Relaxed structures from a DFT study of gaseous SiPh(OMe)2; name: dimethoxo(phenyl)silicon

They can include metastable forms and fragments. An ion may have rearranged or come apart. Learned potentials proposed many of the starting structures.

The neutral form of SiPh(OMe)2 (8 C, 11 H, 2 O and 1 Si atoms, doublet), relaxed in ωB97X-D3(BJ):
22
pbc="F F F"
Si -0.531 -0.136 -0.875
C 1.795 0.949 0.354
C 2.911 0.922 1.191
C 3.18 -0.213 1.96
C 2.329 -1.319 1.892
C 1.214 -1.291 1.054
C 0.93 -0.155 0.278
H 1.583 1.842 -0.242
H 3.574 1.79 1.246
H 4.055 -0.236 2.615
H 2.536 -2.207 2.497
H 0.546 -2.156 1.008
C -2.007 1.943 -1.865
O -0.998 1.441 -1.008
H -3.007 1.804 -1.419
H -1.989 1.447 -2.852
H -1.839 3.02 -2.014
C -2.901 -1.498 -0.792
O -1.666 -1.127 -0.205
H -3.667 -0.724 -0.616
H -2.805 -1.66 -1.88
H -3.243 -2.437 -0.329

The cation of SiPh(OMe)2 (8 C, 11 H, 2 O and 1 Si atoms, charge +1, singlet), relaxed in ωB97X-D3(BJ):
22
pbc="F F F"
Si -0.686 0.247 -0.302
C 0.891 -1.434 1.245
C 2.102 -1.865 1.774
C 3.282 -1.183 1.457
C 3.265 -0.069 0.611
C 2.061 0.372 0.072
C 0.867 -0.312 0.388
H -0.034 -1.962 1.491
H 2.131 -2.733 2.436
H 4.232 -1.527 1.876
H 4.194 0.453 0.372
H 2.043 1.241 -0.591
C -1.593 2.318 -2
O -0.675 1.488 -1.262
H -2.564 2.366 -1.49
H -1.708 1.902 -3.01
H -1.152 3.321 -2.057
C -3.404 -0.517 -0.223
O -1.995 -0.528 0.081
H -3.933 -0.023 0.603
H -3.593 0.008 -1.169
H -3.731 -1.562 -0.303

The anion of SiPh(OMe)2 (8 C, 11 H, 2 O and 1 Si atoms, charge -1, singlet), relaxed in ωB97X-D3(BJ):
22
pbc="F F F"
Si -1.669 0.584 -0.227
C 0.922 -0.61 -1.099
C 2.278 -0.573 -1.443
C 2.998 0.622 -1.344
C 2.342 1.776 -0.901
C 0.984 1.725 -0.572
C 0.238 0.535 -0.653
H 0.368 -1.552 -1.162
H 2.782 -1.485 -1.786
H 4.061 0.655 -1.61
H 2.893 2.72 -0.817
H 0.48 2.639 -0.234
C -0.678 0.278 2.313
O -1.547 0.977 1.461
H -0.779 -0.818 2.2
H -0.904 0.54 3.365
H 0.384 0.53 2.119
C -3.065 -1.72 0.085
O -1.813 -1.155 -0.159
H -3.095 -2.756 -0.306
H -3.298 -1.765 1.17
H -3.883 -1.146 -0.4
